Relaxed structures from a DFT study of these cases:
- an O vacancy with added Cl near the interface of amorphous SiO2 on amorphous InGaZnO4
- an O vacancy near the interface of amorphous SiO2 on amorphous InGaZnO4

They can include metastable forms and reference structures, such as a clean host or a free molecule. Learned potentials proposed many of the starting structures, and made any amorphous part.

A periodic cell (ClGa20In20O149Si35Zn20, net moment 1 μB), relaxed in r2SCAN:
245
Lattice="11 0 0 0 11 0 0 0 26.3236" pbc="T T T"
O 4.766 10.317 0.035
Si 9.328 10.088 0.102
O 7.637 9.996 0.168
O 9.796 0.563 0.394
O 6.742 1.911 0.411
Zn 0.474 5.81 0.549
O 1.562 7.502 0.495
Zn 8.854 2.147 0.583
O 4.653 3.757 0.575
Ga 6.289 0.175 0.721
O 2.163 2.513 0.709
O 2.115 10.443 0.791
In 5.42 5.822 0.934
O 9.574 6.037 0.987
O 6.668 7.489 1.143
O 10.009 9.058 1.18
Zn 3.011 3.896 1.948
In 8.655 7.576 1.916
Ga 0.929 8.739 1.89
O 9.059 3.252 2.148
O 1.096 4.757 2.15
In 1.907 1.016 2.182
O 6.058 10.811 2.483
O 4.287 5.432 2.663
Zn 4.624 9.396 2.677
Ga 10.72 3.629 2.793
O 2.711 8.476 2.824
O 10.97 7.496 3.074
O 0.742 10.268 3.129
O 6.026 2.876 3.171
O 0.46 2.036 3.303
O 3.517 10.951 3.309
Zn 7.88 2.48 3.435
O 3.158 2.565 3.429
Zn 3.684 7.022 3.737
O 8.181 8.575 3.68
Ga 5.543 4.543 3.763
O 7 5.679 3.837
Zn 7.403 10.305 3.848
Zn 0.844 5.936 3.857
In 5.034 1.239 3.986
Ga 2.257 9.865 4.143
O 8.569 0.837 4.213
O 5.146 8.259 4.24
O 10.407 4.551 4.426
In 10.651 0.622 4.639
In 9.988 8.213 4.787
O 2.431 6.181 4.945
Zn 6.84 7.44 4.861
Ga 2.565 2.248 5.157
In 8.444 4.964 5.202
O 6.17 10.938 5.273
O 1.764 0.597 5.38
O 4.768 4.626 5.436
O 7.324 3.184 5.605
O 2.681 9.051 5.705
O 8.611 6.955 5.817
O 10.633 9.861 5.782
O 4.269 1.945 5.913
Zn 5.026 9.367 5.949
O 0.228 7.02 6.097
Zn 10.883 3.637 6.211
In 7.89 1.206 6.332
O 10.115 1.86 6.305
O 1.859 3.597 6.258
Ga 3.155 5.005 6.282
Ga 1.939 7.553 6.494
Ga 5.636 3.519 6.686
O 6.172 7.954 6.912
O 9.482 4.772 7.149
In 1.952 10.517 7.239
O 3.153 6.458 7.436
O 8.143 10.466 7.445
Ga 9.999 6.635 7.451
O 6.103 1.88 7.633
Zn 10.008 9.819 7.635
O 4.236 10.192 7.568
Ga 4.469 1.018 7.668
O 6.54 4.89 7.674
O 3.954 3.944 7.907
Ga 7.484 8.794 7.903
Zn 5.324 6.63 8.141
O 2.703 1.3 8.194
O 1.558 8.63 8.158
Zn 10.363 1.666 8.32
Ga 8.089 4.034 8.268
O 9.194 8.103 8.255
O 8.459 2.209 8.408
Ga 2.361 3.065 8.48
O 0.286 10.982 8.495
O 0.534 3.241 8.816
O 0.332 6.145 8.764
Ga 6.795 1.599 9.402
In 2.194 7.033 9.412
O 4.284 7.674 9.526
O 6.801 9.099 9.608
O 4.996 0.784 9.694
Ga 10.75 4.687 9.683
In 4.736 9.66 9.686
Zn 4.803 4.186 9.772
O 8.893 4.796 9.771
Zn 0.89 9.711 10.025
O 6.63 3.359 10.084
O 3.146 3.094 10.277
O 5.943 5.864 10.379
O 3.202 5.693 10.695
O 7.554 0.696 10.808
O 2.834 10.164 10.755
Ga 7.438 5 10.913
In 8.272 9.763 10.914
O 10.265 10.366 10.913
In 3.192 1.173 11.009
O 1.34 8.069 11.169
Ga 4.622 6.749 11.315
O 0.429 4.94 11.387
Cl 8.829 7.162 11.39
O 9.668 2.44 11.53
Zn 2.269 4.237 11.564
Ga 10.593 0.886 11.915
O 1.277 1.635 11.998
In 7.674 2.341 12.074
O 4.745 8.479 12.084
O 5.611 2.389 12.424
In 0.336 6.83 12.514
Zn 10.382 3.844 12.644
O 7.573 4.421 12.633
In 2.71 9.022 12.717
O 7.591 9.459 12.905
O 3.54 0.977 13.136
O 4.555 5.662 13.106
O 9.902 0.025 13.495
O 2.413 4.167 13.511
O 2.233 6.881 13.493
Si 5.03 1.43 13.628
Ga 5.745 9.136 13.556
O 5.921 0.071 13.742
O 10.178 5.502 13.698
Zn 8.497 7.886 13.678
O 10.382 8.344 13.71
O 1.343 10.132 13.809
In 5.868 4.136 13.937
Si 3.128 5.595 13.948
In 1.871 2.049 14.026
Zn 7.895 0.055 14.074
O 8.17 1.992 14.204
O 10.809 2.677 14.166
Si 10.816 9.842 14.184
O 6.637 7.701 14.45
O 4.072 9.171 14.547
O 5.009 2.456 14.853
Si 9.469 2.509 15.066
Si 9.743 5.424 15.254
O 3.442 5.606 15.536
O 8.635 6.612 15.494
O 9.09 3.992 15.616
O 6.364 5.218 15.551
Si 6.975 6.659 15.667
O 10.351 9.948 15.758
O 2.07 2 16.009
Si 4.045 9.649 16.108
O 0.049 5.676 16.151
O 9.79 1.505 16.291
O 5.383 10.538 16.314
O 7.904 10.764 16.427
O 2.742 10.496 16.516
Si 9.525 10.965 16.7
O 4.398 3.711 17.111
Si 3.584 5.08 17.066
O 6.618 7.335 17.083
O 4.201 8.422 17.135
Si 2.456 0.973 17.16
Si 6.514 0.152 17.258
O 6.31 1.746 17.415
O 2.08 4.909 17.662
Si 0.578 5.502 17.658
Si 5.236 7.464 17.921
O 3.778 1.382 18.029
Si 4.959 2.487 17.971
O 4.426 6.079 18.031
O 1.253 0.866 18.237
O 9.892 10.721 18.24
O 0.581 6.997 18.288
O 10.57 4.548 18.497
O 6.523 10.483 18.728
Si 10.906 0.687 19.081
O 10.077 2.06 19.286
O 5.365 3.042 19.445
O 5.738 8.051 19.353
O 2.616 8.115 19.604
Si 1.174 7.385 19.727
Si 10.335 3.571 19.766
Si 5.894 9.581 19.913
O 4.369 9.963 20.329
O 3.126 3.986 20.418
O 0.259 0.036 20.505
O 0.186 8.4 20.507
O 1.366 6.026 20.566
O 0.656 3.518 20.681
Si 4.705 3.827 20.68
O 9.101 4.103 20.69
O 5.266 5.34 20.866
Si 3.351 8.83 20.868
Si 1.789 4.566 21.088
O 6.758 9.759 21.254
Si 0.624 9.721 21.355
O 4.061 7.654 21.745
O 2.203 9.596 21.709
O 4.944 2.995 22.043
Si 5.028 6.397 22.07
Si 8.817 3.961 22.279
O 6.494 6.955 22.405
O 7.527 3.038 22.533
O 1.946 4.707 22.681
O 8.909 8.035 22.833
O 10.857 9.79 22.751
Si 6.779 10.358 22.781
O 6.09 0.821 22.857
Si 6.104 2.419 23.005
O 10.157 3.411 22.99
O 8.549 5.409 23.011
O 8.36 10.604 23.096
Si 7.862 6.879 23.22
O 4.394 5.56 23.332
Si 9.448 9.46 23.421
O 6.111 9.355 23.83
Si 2.938 5.062 23.893
O 5.771 2.863 24.527
Si 10.577 3.441 24.562
O 2.374 6.357 24.704
O 0.75 2.357 24.796
O 2.984 3.703 24.787
O 7.588 6.923 24.825
O 9.694 9.393 25.004
O 3 0.93 25.102
O 10.914 4.935 25.145
O 2.85 9.095 25.052
O 9.144 3.174 25.315
Si 2.255 2.373 25.416
In 8.715 5.27 25.641
In 6.202 8.464 25.643
Si 2.768 7.587 25.692
Si 3.164 10.484 25.877
Si 5.953 3.22 26.096
O 4.319 7.29 26.174
O 6.877 4.564 26.295

A periodic cell (ClGa20In20O149Si35Zn20, charge +1), relaxed in r2SCAN:
245
Lattice="11 0 0 0 11 0 0 0 26.3236" pbc="T T T"
Si 9.33 10.09 0.108
O 4.754 10.293 0.069
O 7.638 9.98 0.186
O 9.787 0.56 0.439
O 6.733 1.899 0.42
O 1.565 7.485 0.507
Zn 8.844 2.148 0.585
O 4.654 3.755 0.581
Zn 0.464 5.802 0.552
Ga 6.286 0.161 0.725
O 2.166 2.501 0.72
O 2.099 10.419 0.802
In 5.42 5.81 0.921
O 9.559 6.031 0.985
O 6.652 7.486 1.152
O 10.018 9.051 1.178
Zn 3.013 3.885 1.945
In 8.645 7.585 1.885
Ga 0.937 8.741 1.877
In 1.898 1.006 2.182
O 9.059 3.236 2.166
O 1.089 4.745 2.16
O 6.056 10.803 2.492
O 4.297 5.428 2.663
Zn 4.618 9.393 2.671
Ga 10.718 3.618 2.806
O 2.726 8.472 2.826
O 10.985 7.492 3.071
O 0.743 10.259 3.135
O 6.025 2.859 3.178
O 0.469 2.033 3.326
O 3.511 10.948 3.313
Zn 7.876 2.463 3.44
O 3.161 2.562 3.435
Zn 3.688 7.014 3.738
O 8.182 8.566 3.663
Ga 5.539 4.526 3.761
O 6.996 5.657 3.85
Zn 7.402 10.293 3.85
Zn 0.844 5.927 3.853
In 5.029 1.226 3.989
Ga 2.257 9.854 4.144
O 8.567 0.824 4.224
O 5.152 8.254 4.247
O 10.396 4.543 4.437
In 10.652 0.612 4.644
In 9.987 8.198 4.77
O 2.432 6.17 4.941
Zn 6.843 7.43 4.85
Ga 2.562 2.236 5.157
In 8.434 4.953 5.217
O 6.17 10.928 5.276
O 1.763 0.585 5.39
O 4.761 4.611 5.432
O 7.324 3.169 5.599
O 2.679 9.039 5.705
O 8.607 6.949 5.798
O 10.617 9.846 5.77
O 4.268 1.933 5.915
Zn 5.03 9.354 5.957
O 0.223 7.009 6.087
Zn 10.88 3.631 6.222
In 7.892 1.201 6.339
O 10.114 1.852 6.306
O 1.858 3.587 6.257
Ga 3.154 4.998 6.281
Ga 1.933 7.542 6.491
Ga 5.629 3.51 6.685
O 6.179 7.949 6.926
O 9.471 4.766 7.151
In 1.963 10.504 7.244
O 3.139 6.448 7.434
Ga 10.002 6.624 7.447
O 8.153 10.46 7.438
O 6.103 1.876 7.632
O 6.546 4.891 7.646
Zn 10.018 9.803 7.628
O 4.237 10.184 7.57
Ga 4.472 1.01 7.671
O 3.953 3.936 7.9
Ga 7.488 8.798 7.912
O 1.547 8.62 8.148
O 2.703 1.292 8.189
Zn 5.359 6.624 8.173
O 9.195 8.091 8.241
Zn 10.358 1.653 8.323
Ga 8.074 4.026 8.282
O 8.457 2.203 8.406
Ga 2.356 3.057 8.468
O 0.289 10.972 8.485
O 0.528 3.238 8.798
O 0.335 6.132 8.751
Ga 6.785 1.604 9.411
In 2.195 7.029 9.406
O 4.281 7.677 9.518
O 6.808 9.112 9.614
O 4.992 0.779 9.69
Ga 10.747 4.682 9.68
In 4.738 9.657 9.701
Zn 4.783 4.19 9.776
O 8.891 4.8 9.767
O 6.621 3.378 10.049
Zn 0.881 9.708 10.031
O 3.132 3.087 10.262
O 5.95 5.884 10.351
O 3.221 5.676 10.666
O 2.828 10.162 10.744
O 7.551 0.706 10.81
Ga 7.434 5.006 10.908
In 8.267 9.774 10.942
O 10.256 10.382 10.898
In 3.176 1.171 11.001
O 1.341 8.063 11.155
Ga 4.624 6.747 11.314
O 0.432 4.945 11.376
Cl 8.823 7.173 11.38
O 9.668 2.452 11.519
Zn 2.269 4.238 11.556
Ga 10.588 0.896 11.918
O 1.272 1.642 11.987
In 7.681 2.34 12.091
O 4.744 8.486 12.067
O 5.613 2.393 12.401
In 0.332 6.835 12.51
Zn 10.39 3.848 12.642
O 7.563 4.425 12.621
In 2.711 9.024 12.722
O 7.591 9.46 12.921
O 3.536 0.98 13.114
O 4.555 5.667 13.083
O 9.887 0.027 13.481
O 2.414 4.17 13.495
O 2.238 6.885 13.471
Si 5.027 1.435 13.606
Ga 5.741 9.137 13.557
O 5.916 0.075 13.723
O 10.181 5.507 13.691
Zn 8.495 7.882 13.687
O 10.381 8.35 13.694
O 1.333 10.144 13.782
In 5.864 4.14 13.938
Si 3.129 5.597 13.937
In 1.872 2.049 14.023
Zn 7.88 0.053 14.117
O 8.167 1.995 14.203
O 10.806 2.671 14.153
Si 10.809 9.849 14.172
O 6.619 7.692 14.436
O 4.065 9.176 14.535
O 4.996 2.46 14.829
Si 9.47 2.513 15.064
Si 9.742 5.431 15.249
O 6.365 5.215 15.547
O 3.45 5.603 15.519
O 8.628 6.619 15.474
O 9.09 3.998 15.603
Si 6.966 6.662 15.661
O 10.347 9.954 15.745
O 2.068 2.006 16.001
Si 4.04 9.652 16.103
O 0.041 5.686 16.152
O 9.79 1.508 16.285
O 5.387 10.532 16.299
O 7.902 10.769 16.411
O 2.739 10.503 16.5
Si 9.525 10.968 16.696
O 4.398 3.709 17.099
Si 3.583 5.078 17.056
O 6.611 7.342 17.072
O 4.193 8.422 17.125
Si 2.45 0.978 17.155
Si 6.509 0.151 17.253
O 6.303 1.745 17.404
O 2.078 4.908 17.643
Si 0.576 5.501 17.658
Si 5.229 7.466 17.915
O 3.773 1.383 18.022
Si 4.955 2.488 17.967
O 4.423 6.079 18.019
O 1.243 0.871 18.224
O 9.886 10.722 18.235
O 0.581 6.992 18.294
O 10.571 4.542 18.495
O 6.519 10.481 18.722
Si 10.902 0.688 19.079
O 10.069 2.058 19.29
O 5.733 8.052 19.346
O 5.363 3.044 19.439
O 2.617 8.107 19.61
Si 1.173 7.379 19.735
Si 10.334 3.57 19.768
Si 5.889 9.581 19.91
O 4.364 9.963 20.325
O 3.126 3.983 20.419
O 0.263 0.032 20.497
O 0.185 8.395 20.512
O 1.364 6.019 20.575
O 0.656 3.509 20.682
Si 4.705 3.827 20.677
O 9.107 4.11 20.7
O 5.264 5.342 20.866
Si 3.349 8.829 20.871
Si 1.787 4.558 21.09
O 6.749 9.758 21.255
Si 0.624 9.719 21.353
O 2.201 9.593 21.713
O 4.065 7.657 21.752
O 4.95 2.998 22.042
Si 5.026 6.395 22.072
Si 8.822 3.959 22.286
O 6.494 6.948 22.415
O 7.533 3.033 22.541
O 1.944 4.69 22.687
O 10.852 9.796 22.748
Si 6.771 10.357 22.781
O 6.085 0.821 22.866
O 8.91 8.031 22.853
Si 6.106 2.418 23.003
O 10.162 3.408 23
O 8.55 5.401 23.042
O 8.351 10.601 23.099
Si 7.86 6.876 23.229
O 4.391 5.557 23.336
Si 9.447 9.465 23.421
O 6.101 9.36 23.839
Si 2.94 5.046 23.893
O 5.775 2.866 24.53
Si 10.578 3.427 24.57
O 2.372 6.332 24.719
O 0.748 2.342 24.813
O 2.986 3.687 24.793
O 7.578 6.921 24.838
O 9.699 9.414 25.007
O 3 0.912 25.125
O 2.847 9.077 25.063
O 10.912 4.92 25.161
O 9.142 3.162 25.321
Si 2.256 2.359 25.422
In 8.714 5.261 25.624
In 6.195 8.455 25.638
Si 2.765 7.567 25.695
Si 3.156 10.463 25.89
Si 5.954 3.212 26.097
O 4.319 7.278 26.179
O 6.886 4.55 26.314

A periodic cell (ClGa20In20O149Si35Zn20, charge +1), relaxed in HSE06:
245
Lattice="11 0 0 0 11 0 0 0 26.3236" pbc="T T T"
O 4.773 10.333 0.013
Si 9.333 10.094 0.075
O 7.643 9.988 0.184
O 9.795 0.565 0.36
O 6.739 1.915 0.428
Zn 8.867 2.154 0.514
Zn 0.46 5.842 0.538
O 1.584 7.517 0.512
O 4.67 3.773 0.574
Ga 6.287 0.171 0.709
O 2.179 2.505 0.709
O 2.151 10.451 0.807
In 5.42 5.822 0.916
O 9.556 6.072 0.974
O 6.67 7.48 1.106
O 10.026 9.078 1.16
In 8.643 7.633 1.842
Zn 3.02 3.889 1.94
Ga 0.956 8.761 1.888
O 9.091 3.236 2.106
O 1.087 4.758 2.139
In 1.922 1.02 2.183
O 6.045 10.815 2.476
O 4.317 5.441 2.664
Zn 4.61 9.419 2.714
Ga 10.73 3.623 2.782
O 2.737 8.498 2.846
O 0.001 7.521 3.07
O 0.76 10.286 3.114
O 6.029 2.864 3.227
O 0.466 2.034 3.297
Zn 7.882 2.467 3.338
O 3.155 2.566 3.43
O 3.513 10.969 3.355
O 8.182 8.59 3.62
Ga 5.531 4.534 3.786
O 6.993 5.646 3.844
Zn 0.849 5.938 3.827
Zn 3.684 7.026 3.751
Zn 7.415 10.328 3.83
In 5.035 1.233 4.01
O 8.559 0.875 4.206
Ga 2.241 9.879 4.161
O 5.153 8.262 4.274
O 10.388 4.548 4.408
In 10.642 0.647 4.63
In 9.968 8.201 4.744
Zn 6.852 7.435 4.808
O 2.42 6.183 4.936
Ga 2.565 2.235 5.156
In 8.448 4.973 5.19
O 6.191 10.946 5.27
O 1.736 0.598 5.394
O 4.751 4.626 5.455
O 7.325 3.237 5.671
O 8.587 6.963 5.75
O 2.63 9.059 5.723
O 10.555 9.873 5.702
O 4.26 1.927 5.904
Zn 5.071 9.363 5.982
O 0.194 7.056 6.09
O 1.857 3.594 6.228
Zn 10.887 3.654 6.202
In 7.884 1.256 6.323
O 10.095 1.885 6.289
Ga 3.131 5.014 6.289
Ga 1.897 7.563 6.503
Ga 5.635 3.567 6.726
O 6.21 7.989 6.979
O 9.487 4.817 7.131
In 1.968 10.525 7.253
O 8.16 10.532 7.431
O 3.002 6.427 7.455
Ga 10.013 6.661 7.465
O 6.088 1.917 7.642
Zn 10.021 9.851 7.572
O 4.243 10.21 7.563
Ga 4.472 1.036 7.66
O 6.558 4.926 7.702
O 3.937 3.943 7.905
Ga 7.508 8.882 7.916
O 2.706 1.305 8.164
Ga 8.113 4.058 8.237
O 9.199 8.142 8.201
O 1.555 8.66 8.189
Zn 10.348 1.681 8.31
Zn 5.582 6.671 8.331
O 8.444 2.245 8.409
O 0.282 0 8.46
Ga 2.352 3.053 8.481
O 0.528 3.276 8.78
O 0.311 6.182 8.791
Ga 6.768 1.652 9.423
In 2.223 7.03 9.404
O 4.298 7.696 9.527
O 6.819 9.164 9.619
O 4.989 0.79 9.691
Ga 10.753 4.707 9.687
In 4.734 9.679 9.675
Zn 4.74 4.205 9.78
O 8.896 4.786 9.764
Zn 0.881 9.686 10.016
O 6.558 3.408 10.075
O 3.102 3.058 10.271
O 6.026 5.98 10.353
O 3.297 5.649 10.634
O 7.573 0.747 10.795
O 2.853 10.166 10.762
Ga 7.429 4.975 10.889
O 10.269 10.386 10.899
In 3.195 1.163 11.04
In 8.272 9.813 10.951
O 1.383 8.039 11.165
Ga 4.654 6.76 11.321
O 0.458 4.949 11.377
Cl 8.881 7.198 11.363
O 9.702 2.434 11.555
Zn 2.295 4.255 11.557
Ga 10.619 0.876 11.945
O 1.301 1.609 12.034
In 7.724 2.335 12.117
O 4.748 8.472 12.104
O 5.668 2.383 12.426
In 0.347 6.836 12.519
O 7.575 4.42 12.606
Zn 10.439 3.837 12.657
In 2.728 9.003 12.727
O 7.6 9.469 12.912
O 3.576 1.016 13.137
O 4.577 5.652 13.08
O 9.921 0.001 13.498
O 2.446 4.163 13.495
O 2.262 6.864 13.466
Si 5.071 1.443 13.629
Ga 5.758 9.139 13.573
O 10.211 5.498 13.697
Zn 8.51 7.88 13.661
O 10.398 8.333 13.713
O 5.941 0.075 13.753
O 1.359 10.093 13.802
In 5.899 4.147 13.937
Si 3.157 5.588 13.939
In 1.909 2.064 14.046
Zn 7.906 0.043 14.147
O 8.218 1.983 14.209
O 10.847 2.669 14.177
Si 10.835 9.825 14.193
O 6.662 7.714 14.458
O 4.093 9.184 14.552
O 5.052 2.478 14.84
Si 9.51 2.506 15.077
Si 9.771 5.425 15.254
O 6.393 5.231 15.532
O 3.477 5.593 15.518
O 8.66 6.608 15.475
O 9.125 3.99 15.608
Si 7.007 6.666 15.668
O 10.361 9.942 15.76
O 2.099 1.974 16.013
Si 4.075 9.651 16.118
O 0.066 5.685 16.155
O 9.823 1.498 16.294
O 5.411 10.542 16.321
O 7.925 10.781 16.43
O 2.772 10.486 16.533
Si 9.55 10.963 16.709
O 4.41 3.708 17.114
Si 3.61 5.084 17.058
O 6.659 7.327 17.088
O 4.245 8.415 17.124
Si 2.478 0.961 17.175
Si 6.532 0.16 17.272
O 6.319 1.75 17.432
O 2.105 4.933 17.644
Si 0.598 5.509 17.661
Si 5.274 7.46 17.918
O 3.793 1.383 18.039
Si 4.968 2.491 17.984
O 4.46 6.08 18.012
O 1.273 0.851 18.243
O 9.913 10.719 18.245
O 0.585 6.996 18.299
O 10.601 4.54 18.49
O 6.547 10.483 18.732
Si 10.928 0.682 19.088
O 10.106 2.058 19.282
O 5.767 8.054 19.347
O 5.364 3.049 19.454
O 2.62 8.119 19.602
Si 1.183 7.385 19.735
Si 10.353 3.569 19.758
Si 5.909 9.581 19.91
O 4.382 9.957 20.313
O 0.272 0.032 20.511
O 3.131 3.977 20.459
O 0.201 8.397 20.518
O 1.387 6.027 20.568
O 0.662 3.527 20.688
Si 4.712 3.826 20.694
O 9.11 4.095 20.67
O 5.265 5.341 20.871
Si 3.36 8.835 20.858
Si 1.791 4.57 21.103
O 6.76 9.771 21.254
Si 0.642 9.719 21.357
O 4.068 7.661 21.736
O 2.22 9.602 21.705
O 4.974 2.999 22.053
Si 5.024 6.402 22.065
Si 8.83 3.967 22.257
O 6.486 6.957 22.411
O 7.554 3.033 22.532
O 1.93 4.723 22.698
O 8.91 8.037 22.817
O 10.876 9.781 22.755
Si 6.798 10.368 22.775
O 6.113 0.828 22.878
Si 6.133 2.424 23.007
O 10.174 3.437 22.976
O 8.551 5.414 22.978
O 8.38 10.606 23.075
Si 7.868 6.878 23.195
O 4.38 5.574 23.328
Si 9.457 9.457 23.4
O 6.141 9.369 23.834
Si 2.935 5.069 23.896
O 5.808 2.876 24.532
Si 10.58 3.477 24.543
O 2.382 6.352 24.734
O 0.743 2.392 24.814
O 2.987 3.708 24.79
O 7.598 6.916 24.804
O 9.678 9.383 24.988
O 2.981 0.932 25.098
O 10.897 4.966 25.142
O 2.854 9.099 25.061
O 9.141 3.213 25.284
Si 2.252 2.38 25.413
In 8.713 5.288 25.629
In 6.215 8.456 25.614
Si 2.779 7.594 25.698
Si 3.172 10.493 25.871
Si 5.97 3.228 26.097
O 4.331 7.298 26.176
O 6.891 4.569 26.319
